Relaxed structures from a DFT study of In on Al's site at the threading screw (c-type) dislocation in AlN (P63mc)

They can include metastable forms and reference structures, such as a clean host or a free molecule. Learned potentials proposed many of the starting structures, and made any amorphous part.

The defect in the dipole's cell (Al335InN336, charge +2, net moment 2 μB), relaxed in r2SCAN:
672
Lattice="17.0646 -18.8737 2.4891 20.2065 18.8737 -2.4891 0 0 9.9566" pbc="T T T"
N 26.635 11.675 -1.411
N 17.382 11.667 -1.331
N 15.86 14.317 -1.332
N 20.46 11.692 -1.202
N 23.551 11.693 -1.23
N 18.912 14.407 -1.091
Al 14.233 9.889 -1.025
N 22.007 14.405 -1.04
Al 26.664 9.87 -0.867
Al 15.804 7.223 -0.822
Al 17.356 9.882 -0.765
Al 15.802 12.538 -0.825
N 20.454 17.111 -0.781
Al 25.114 7.186 -0.745
Al 20.454 9.887 -0.652
Al 23.558 9.885 -0.687
Al 25.11 12.572 -0.666
Al 17.348 4.507 -0.554
Al 18.904 7.19 -0.647
Al 22.01 7.187 -0.621
Al 18.898 12.585 -0.62
Al 22.004 12.583 -0.567
Al 20.457 4.495 -0.467
Al 23.574 4.488 -0.524
Al 17.334 15.27 -0.503
Al 20.448 15.278 -0.378
Al 18.895 1.811 -0.232
Al 22.016 1.804 -0.227
N 34.371 1.817 -0.231
N 4.909 4.507 -0.099
N 31.193 1.867 0.04
Al 1.786 0.885 0.104
Al 4.864 0.88 0.112
N 9.219 2.109 0.09
N 7.973 4.612 0.117
Al 14.098 -0.876 0.2
Al 35.951 0.883 0.156
N 32.839 4.528 0.23
Al 26.549 -0.939 0.268
Al 7.879 0.928 0.281
Al 32.768 0.915 0.289
Al 10.863 1.41 0.391
N 9.591 7.199 0.405
Al 15.76 -3.569 0.507
Al 25.073 -3.602 0.511
Al 6.436 3.6 0.492
N 11.149 9.875 0.54
N 11.037 -4.507 0.602
N 11.113 4.49 0.613
N 29.774 -4.522 0.654
Al 29.654 -1.532 0.744
N 29.715 4.512 0.692
Al 12.635 -3.566 0.837
Al 7.973 6.349 0.817
N 12.701 7.188 0.763
Al 26.592 -6.359 0.883
Al 28.059 -3.803 0.922
Al 31.318 3.543 0.922
Al 9.419 3.748 0.92
N 28.189 7.197 0.885
N 14.257 9.888 0.876
N 12.704 1.855 1.024
N 26.634 9.881 1.033
N 7.961 -4.515 1.074
N 14.244 4.508 1.101
N 26.617 4.493 1.122
N 15.807 7.193 1.078
N 17.361 9.892 1.133
N 15.81 12.591 1.069
Al 11.129 -6.306 1.188
N 31.472 -1.954 1.156
Al 11.106 6.308 1.173
N 25.082 7.19 1.152
N 20.451 9.894 1.248
N 23.543 9.897 1.213
N 25.094 12.598 1.235
Al 9.571 -8.998 1.328
Al 29.735 -6.311 1.262
N 9.482 -1.852 1.289
N 28.183 1.761 1.253
N 17.332 4.465 1.347
Al 29.782 6.288 1.29
N 18.899 7.178 1.253
N 21.995 7.183 1.28
Al 12.671 8.995 1.315
N 18.906 12.608 1.279
N 22 12.604 1.332
N 4.897 -4.476 1.357
N 20.44 4.47 1.434
N 23.541 4.474 1.379
N 17.342 15.318 1.389
Al 12.652 3.646 1.525
Al 28.221 8.981 1.473
Al 14.222 11.686 1.466
N 20.451 15.306 1.519
Al 8.002 -6.333 1.569
Al 9.545 -3.72 1.576
Al 31.333 -3.703 1.613
N 6.441 -1.773 1.555
N 15.724 1.743 1.583
N 25.067 1.773 1.559
Al 28.206 3.629 1.571
Al 14.226 6.328 1.569
Al 26.661 6.299 1.639
Al 15.786 9.002 1.618
N 3.356 -1.768 1.684
N 34.405 -1.745 1.655
Al 11.04 -0.988 1.729
N 18.868 1.768 1.668
N 21.982 1.769 1.674
Al 25.104 8.982 1.721
Al 17.339 11.688 1.746
Al 26.651 11.65 1.674
Al 15.744 14.393 1.733
Al 17.336 6.296 1.813
Al 18.895 8.988 1.8
Al 22.001 8.988 1.835
Al 23.552 11.682 1.848
Al 6.454 -3.619 1.933
Al 15.767 3.604 1.924
Al 20.448 6.292 1.912
Al 23.555 6.292 1.86
Al 20.444 11.688 1.874
N 17.299 -0.927 1.988
N 20.416 -0.923 1.977
N 23.507 -0.933 2.004
N 1.802 0.926 2.005
N 4.917 0.925 2.016
Al 25.109 3.606 1.957
Al 18.875 14.389 1.981
Al 21.997 14.379 2.036
Al 3.35 -3.602 2.088
N 14.111 -0.987 2.11
N 26.512 -0.94 2.126
N 10.895 0.793 2.068
N 35.946 0.934 2.051
Al 18.887 3.602 2.074
Al 21.999 3.599 2.086
Al 7.94 -0.921 2.233
Al 29.372 0.801 2.185
N 7.995 0.913 2.154
Al 14.139 0.915 2.213
Al 26.536 0.888 2.244
N 32.739 0.984 2.201
N 18.866 -14.374 2.341
N 18.867 -3.608 2.261
N 21.978 -3.614 2.273
Al 32.789 -0.942 2.312
Al 17.318 0.912 2.333
Al 23.53 0.908 2.348
Al 20.441 17.071 2.289
N 15.746 -14.368 2.437
N 20.426 -6.296 2.439
N 15.753 -3.616 2.402
N 25.086 -3.628 2.418
Al 1.795 -0.908 2.391
Al 4.896 -0.915 2.356
N 29.455 -0.936 2.426
Al 35.952 -0.908 2.399
Al 20.433 0.91 2.365
N 6.489 3.603 2.397
N 17.316 -11.684 2.521
N 20.426 -11.68 2.49
N 18.873 -8.988 2.523
N 17.318 -6.296 2.496
N 23.539 -6.309 2.532
N 23.521 -11.652 2.612
N 15.77 -8.996 2.638
N 21.979 -8.982 2.555
N 14.205 -11.666 2.702
N 25.094 -9.004 2.734
N 14.216 -6.342 2.699
N 12.66 -3.72 2.715
Al 15.782 -1.774 2.741
Al 18.878 -1.781 2.666
Al 21.97 -1.784 2.677
Al 3.353 1.781 2.688
N 8.043 6.285 2.719
N 26.637 -6.339 2.783
N 28.158 -3.708 2.779
Al 25.026 -1.791 2.795
Al 6.458 1.775 2.786
Al 34.386 1.769 2.809
N 9.59 3.575 2.804
N 31.291 3.687 2.826
Al 17.312 -15.293 2.888
Al 20.41 -15.293 2.866
N 12.646 -8.988 2.893
Al 20.429 -4.48 2.913
N 9.605 8.973 2.886
Al 18.873 -12.596 3.041
N 11.079 -11.669 3.004
Al 17.339 -4.483 2.974
Al 23.524 -4.49 2.993
Al 28.007 -1.857 3.006
Al 9.639 1.719 3.047
Al 4.912 4.478 2.976
Al 14.21 -15.292 3.06
Al 15.774 -12.593 3.145
Al 21.964 -12.585 3.088
Al 20.425 -9.888 3.112
Al 18.884 -7.186 3.074
Al 21.973 -7.18 3.098
N 11.093 -6.305 3.089
N 11.162 6.258 3.073
Al 17.335 -9.898 3.151
Al 23.51 -9.873 3.227
N 9.536 -8.984 3.226
Al 15.8 -7.21 3.203
N 29.762 -6.313 3.161
Al 14.265 -4.56 3.195
Al 7.995 4.48 3.238
N 29.738 6.308 3.191
N 12.709 8.97 3.215
Al 14.235 -9.889 3.334
Al 25.062 -7.204 3.276
Al 26.59 -4.532 3.276
Al 12.855 -1.999 3.262
Al 32.897 4.543 3.267
Al 12.675 -12.575 3.391
N 9.468 -3.746 3.436
Al 31.401 1.964 3.415
N 12.716 3.515 3.435
N 28.084 3.714 3.448
N 28.195 8.998 3.373
N 14.264 11.68 3.364
Al 26.627 -9.879 3.475
Al 12.69 -7.212 3.487
N 7.962 -6.324 3.467
N 31.284 -3.637 3.47
N 14.256 6.279 3.464
N 26.614 6.33 3.541
Al 9.568 7.188 3.478
N 15.81 8.981 3.515
Al 11.125 -9.895 3.632
Al 28.175 -7.202 3.579
N 11.089 -1.356 3.558
N 25.086 9 3.621
Al 11.125 9.893 3.621
N 17.368 11.686 3.642
N 26.648 11.688 3.574
N 15.829 14.403 3.625
Al 11.149 -4.54 3.695
Al 29.694 -4.53 3.742
Al 11.105 4.491 3.69
N 17.352 6.269 3.712
N 18.908 8.977 3.699
N 22 8.985 3.737
N 23.554 11.703 3.748
Al 9.57 -7.213 3.849
N 6.441 -3.58 3.836
N 15.799 3.561 3.819
Al 29.752 4.513 3.755
N 20.448 6.273 3.811
N 23.539 6.278 3.762
Al 12.669 7.2 3.849
N 20.459 11.693 3.775
N 29.64 1.341 3.855
N 25.079 3.572 3.867
N 18.914 14.401 3.884
N 22.015 14.406 3.937
N 3.346 -3.571 3.987
N 18.894 3.572 3.973
N 21.989 3.57 3.985
Al 28.218 7.204 3.954
Al 14.229 9.894 3.953
Al 9.433 -2.019 4.096
N 7.981 -0.907 4.105
N 14.207 0.845 4.124
N 26.562 0.858 4.099
Al 26.665 9.882 4.112
Al 15.79 12.587 4.124
Al 7.974 -4.593 4.188
N 32.819 -0.782 4.221
N 17.34 0.874 4.229
N 23.528 0.872 4.249
Al 27.952 2.032 4.249
Al 14.243 4.533 4.159
Al 26.619 4.583 4.235
Al 15.79 7.207 4.153
Al 25.095 7.217 4.234
Al 17.344 9.891 4.206
N 20.479 17.107 4.19
In 30.698 -1.605 4.273
N 1.805 -0.879 4.289
N 4.914 -0.885 4.255
N 35.955 -0.872 4.291
N 20.438 0.878 4.264
Al 18.895 7.193 4.329
Al 20.449 9.889 4.325
Al 23.554 9.896 4.291
Al 25.118 12.583 4.31
Al 4.9 -4.506 4.434
Al 12.793 1.944 4.433
Al 17.338 4.505 4.424
Al 22 7.194 4.358
Al 18.897 12.583 4.356
Al 22.005 12.586 4.41
Al 20.447 4.499 4.511
Al 23.549 4.499 4.457
Al 17.351 15.272 4.47
N 15.844 -1.818 4.636
N 18.908 -1.811 4.566
N 22.017 -1.813 4.579
N 3.398 1.804 4.587
Al 15.789 1.814 4.626
Al 20.456 15.276 4.594
Al 6.462 -1.825 4.668
N 25.16 -1.814 4.699
Al 34.342 -1.789 4.687
N 6.569 1.79 4.685
Al 18.892 1.812 4.743
Al 25.082 1.801 4.688
N 34.451 1.844 4.706
N 17.315 -15.259 4.787
N 20.433 -15.265 4.767
N 20.446 -4.5 4.814
Al 3.353 -1.809 4.762
Al 21.994 1.806 4.756
N 18.88 -12.579 4.941
N 17.338 -4.505 4.872
N 23.568 -4.506 4.897
N 28.344 -1.865 4.884
N 4.955 4.484 4.879
N 14.196 -15.252 4.955
N 15.763 -12.571 5.044
N 21.993 -12.582 4.989
N 20.438 -9.888 5.013
N 18.885 -7.194 4.975
N 21.998 -7.194 4.999
N 17.33 -9.893 5.051
N 23.549 -9.892 5.126
N 15.79 -7.221 5.102
N 14.273 -4.611 5.095
N 13.03 -2.106 5.066
Al 17.385 -0.878 5.078
Al 20.463 -0.883 5.059
Al 23.573 -0.883 5.095
Al 1.823 0.884 5.079
Al 4.948 0.876 5.084
Al 35.993 0.888 5.12
N 9.916 1.7 5.054
N 8.085 4.478 5.123
Al 17.306 -17.09 5.194
N 14.213 -9.87 5.233
N 25.11 -7.21 5.173
N 26.69 -4.519 5.169
Al 26.771 -0.912 5.2
Al 8.147 0.879 5.183
N 32.915 4.627 5.163
N 12.654 -12.528 5.282
Al 18.902 -3.58 5.342
Al 14.37 -0.924 5.254
Al 32.96 0.92 5.319
N 31.557 2.08 5.255
Al 18.874 -14.395 5.419
N 12.655 -7.199 5.389
Al 22.001 -3.582 5.352
Al 11.387 -1.406 5.369
N 9.612 7.185 5.374
Al 15.771 -14.393 5.516
N 11.093 -9.878 5.533
N 28.236 -7.204 5.478
Al 20.44 -6.28 5.519
Al 15.811 -3.598 5.464
Al 25.106 -3.584 5.509
Al 6.485 3.571 5.49
N 11.156 9.876 5.519
Al 17.334 -11.695 5.6
Al 20.429 -11.691 5.568
Al 18.887 -8.987 5.601
Al 21.981 -8.983 5.635
Al 17.347 -6.287 5.573
Al 23.54 -6.282 5.615
N 11.135 -4.487 5.595
N 11.21 4.508 5.576
Al 23.522 -11.687 5.696
Al 15.8 -9 5.72
N 9.548 -7.184 5.748
N 29.817 -4.483 5.652
Al 29.831 1.515 5.743
N 29.735 4.508 5.658
N 12.712 7.193 5.747
Al 14.239 -11.67 5.775
Al 25.082 -8.991 5.814
Al 14.273 -6.348 5.797
Al 9.611 3.569 5.814
Al 8.021 6.289 5.784
Al 26.642 -6.295 5.856
Al 12.829 -3.745 5.898
Al 28.21 -3.533 5.856
N 28.189 7.211 5.855
N 14.264 9.881 5.852
Al 12.683 -8.995 5.973
N 9.546 -1.851 6.007
Al 31.451 3.781 5.954
N 14.287 4.516 6.045
N 15.821 7.196 6.049
N 26.644 9.901 6.011
N 15.848 12.541 6.024
Al 11.126 -11.677 6.09
N 8.005 -4.503 6.086
N 28.017 1.955 6.066
N 26.611 4.551 6.139
N 25.08 7.21 6.134
N 17.374 9.877 6.105
Al 11.143 -6.305 6.156
Al 29.743 -6.269 6.25
Al 11.118 6.308 6.16
N 18.909 7.176 6.229
N 20.458 9.892 6.227
N 23.546 9.905 6.192
N 25.103 12.609 6.21
Al 9.576 -8.989 6.301
N 4.917 -4.461 6.336
N 12.765 1.854 6.261
N 17.353 4.477 6.325
Al 29.779 6.305 6.256
N 21.999 7.182 6.259
Al 12.677 8.997 6.295
N 18.92 12.598 6.259
N 22.008 12.605 6.31
N 20.451 4.469 6.412
N 23.547 4.469 6.357
Al 14.241 11.674 6.435
N 17.385 15.303 6.377
Al 9.597 -3.642 6.508
N 31.375 -1.677 6.452
N 15.808 1.775 6.524
Al 12.703 3.723 6.548
Al 14.247 6.334 6.539
Al 28.227 8.994 6.45
N 20.47 15.305 6.494
Al 8.022 -6.323 6.554
Al 31.329 -3.571 6.588
N 34.472 -1.767 6.59
N 6.526 -1.74 6.571
N 25.118 1.741 6.587
N 18.894 1.769 6.645
Al 28.187 3.678 6.604
Al 26.658 6.338 6.639
Al 15.795 9 6.594
Al 26.665 11.674 6.65
N 3.382 -1.766 6.663
Al 11.206 0.994 6.704
N 22.004 1.763 6.659
Al 25.107 8.998 6.703
Al 17.363 11.658 6.724
Al 15.851 14.281 6.732
Al 17.346 6.302 6.793
Al 23.56 6.291 6.839
Al 18.905 8.981 6.778
Al 22.007 8.987 6.814
Al 23.56 11.687 6.826
Al 6.482 -3.6 6.911
Al 15.794 3.622 6.902
Al 25.119 3.599 6.936
Al 20.455 6.289 6.891
Al 20.456 11.682 6.853
N 17.331 -0.923 6.982
N 20.447 -0.925 6.959
N 23.575 -0.936 6.988
N 11.355 -0.786 7.045
N 1.824 0.925 6.979
N 4.945 0.93 6.978
N 35.99 0.936 7.026
Al 18.91 14.375 6.965
Al 22.01 14.377 7.015
N 17.337 -17.059 7.092
Al 3.361 -3.599 7.066
N 26.796 -0.99 7.117
N 14.254 -0.909 7.126
N 8.135 0.989 7.093
Al 18.9 3.603 7.053
Al 22.009 3.596 7.068
N 18.88 -3.607 7.242
Al 8.109 -0.911 7.198
Al 14.307 0.926 7.203
Al 26.743 0.933 7.203
N 32.936 0.952 7.196
N 18.89 -14.376 7.32
N 21.998 -3.616 7.251
Al 4.93 -0.909 7.324
Al 33.014 -0.884 7.297
Al 17.353 0.918 7.322
Al 20.454 0.909 7.347
Al 23.569 0.905 7.335
Al 20.468 17.067 7.275
N 15.775 -14.355 7.415
N 20.435 -6.297 7.419
N 15.759 -3.599 7.37
N 25.12 -3.627 7.402
Al 1.817 -0.908 7.366
Al 35.999 -0.907 7.367
Al 30.307 -0.605 7.397
N 6.492 3.617 7.385
N 17.328 -11.675 7.5
N 20.442 -11.687 7.469
N 18.88 -8.986 7.502
N 21.992 -8.993 7.534
N 17.322 -6.288 7.474
N 23.55 -6.306 7.513
N 23.556 -11.694 7.591
N 15.772 -8.97 7.62
Al 18.894 -1.78 7.649
N 29.883 1.09 7.556
N 14.228 -11.63 7.675
N 25.104 -9.011 7.709
N 14.206 -6.28 7.699
N 26.66 -6.345 7.744
Al 22.006 -1.785 7.652
Al 25.138 -1.776 7.729
Al 3.365 1.783 7.66
Al 6.463 1.776 7.727
N 9.586 3.721 7.692
N 8.028 6.341 7.674
Al 20.438 -15.298 7.842
N 28.239 -3.681 7.761
N 12.658 -3.571 7.782
Al 15.789 -1.771 7.756
Al 34.457 1.795 7.825
N 31.349 3.728 7.817
Al 17.333 -15.291 7.865
N 12.647 -8.964 7.874
Al 17.336 -4.474 7.946
Al 20.439 -4.479 7.891
Al 14.238 -15.27 8.021
Al 18.883 -12.594 8.019
N 11.092 -11.654 7.993
Al 23.542 -4.482 7.976
Al 12.609 -1.715 8.023
Al 4.905 4.483 7.959
Al 15.787 -12.58 8.12
Al 21.982 -12.6 8.067
Al 17.337 -9.887 8.13
Al 20.431 -9.891 8.09
Al 18.885 -7.182 8.052
Al 21.982 -7.184 8.075
N 11.086 -6.252 8.057
N 29.783 -6.309 8.15
Al 31.413 1.899 8.137
N 11.154 6.305 8.061
Al 23.526 -9.894 8.199
N 9.54 -8.961 8.202
Al 15.793 -7.179 8.187
Al 25.076 -7.205 8.244
Al 14.253 -4.475 8.215
Al 26.63 -4.538 8.208
Al 9.391 2.001 8.241
Al 7.98 4.56 8.174
N 29.741 6.293 8.156
N 12.711 8.981 8.194
Al 14.242 -9.861 8.315
Al 28.166 -1.957 8.344
Al 32.929 4.541 8.297
N 14.27 11.669 8.337
Al 12.715 -12.518 8.376
Al 26.633 -9.887 8.449
N 9.533 -3.51 8.418
N 12.78 3.748 8.408
N 14.286 6.325 8.438
N 28.194 8.983 8.351
Al 12.681 -7.18 8.463
N 7.992 -6.273 8.45
N 31.446 -3.724 8.462
N 11.158 1.36 8.535
N 28.221 3.54 8.5
N 26.647 6.278 8.534
Al 9.555 7.208 8.459
N 15.822 8.991 8.494
Al 11.127 -9.876 8.613
Al 28.187 -7.197 8.558
N 25.092 8.979 8.601
Al 11.119 9.882 8.598
Al 11.143 -4.485 8.672
Al 29.776 -4.521 8.718
Al 11.098 4.54 8.669
N 17.361 6.276 8.695
N 23.549 6.266 8.738
N 18.916 8.972 8.679
N 22.004 8.979 8.715
Al 9.58 -7.192 8.836
N 6.45 -3.557 8.806
N 15.807 3.581 8.805
N 25.105 3.558 8.828
Al 29.815 4.509 8.755
N 20.456 6.268 8.79
Al 12.678 7.212 8.82
N 29.898 -1.346 8.903
Al 28.23 7.188 8.944
N 3.356 -3.57 8.965
N 18.902 3.572 8.952
N 22.003 3.568 8.966
Al 8.006 -4.527 9.145
N 8.042 -0.841 9.109
N 14.266 0.91 9.077
N 26.756 0.853 9.114
Al 12.815 2.021 9.07
N 4.91 -0.872 9.22
N 32.972 -0.86 9.154
N 17.334 0.887 9.221
N 20.445 0.88 9.245
N 23.57 0.873 9.228
Al 26.688 4.488 9.194
Al 14.274 4.594 9.16
Al 31.59 -2.049 9.288
N 1.814 -0.876 9.265
N 36 -0.871 9.267
Al 28.432 1.765 9.254
Al 4.911 -4.501 9.413
Al 9.457 -1.94 9.417
N 18.845 -1.802 9.548
N 21.967 -1.813 9.549
Al 6.461 -1.811 9.614
N 25.052 -1.835 9.62
N 3.339 1.812 9.56
N 6.403 1.82 9.622
Al 15.786 1.828 9.637
Al 25.175 1.796 9.613
N 20.44 -15.264 9.742
Al 3.359 -1.81 9.738
N 15.675 -1.788 9.656
Al 34.452 -1.805 9.715
N 17.327 -15.257 9.766
N 20.417 -4.495 9.791
N 14.217 -15.242 9.927
N 18.878 -12.574 9.918
N 17.289 -4.482 9.85
N 23.532 -4.513 9.874
N 15.767 -12.561 10.02
N 21.987 -12.578 9.966
N 17.319 -9.877 10.029
N 20.428 -9.883 9.99
N 18.866 -7.183 9.953
N 21.978 -7.192 9.974
N 12.329 -1.697 10.03
Al 20.42 -0.883 10.034
N 23.53 -9.886 10.096
N 15.754 -7.177 10.083
N 25.076 -7.24 10.143
N 26.59 -4.639 10.101
N 14.16 -4.476 10.101
Al 17.297 -0.873 10.05
Al 23.516 -0.888 10.056
Al 17.33 -17.088 10.174
N 14.209 -9.86 10.213
N 27.927 -2.11 10.174
N 12.67 -12.53 10.275
N 26.66 -9.891 10.35
Al 18.87 -3.573 10.318
Al 21.975 -3.58 10.329
Al 18.878 -14.391 10.397
N 12.634 -7.184 10.359
Al 15.783 -14.382 10.49
Al 20.423 -11.686 10.546
N 11.092 -9.877 10.51
N 28.216 -7.218 10.46
Al 20.425 -6.275 10.495
Al 17.332 -11.685 10.577
Al 18.878 -8.979 10.579
Al 21.969 -8.976 10.61
Al 17.328 -6.271 10.553
Al 23.522 -6.289 10.586
Al 23.506 -11.668 10.668
Al 15.787 -8.976 10.698
N 9.536 -7.193 10.733
Al 14.246 -11.662 10.762
Al 25.062 -9.003 10.789
Al 14.225 -6.287 10.766
Al 12.679 -8.986 10.95
Al 11.128 -11.678 11.063
N 17.297 -17.06 12.076
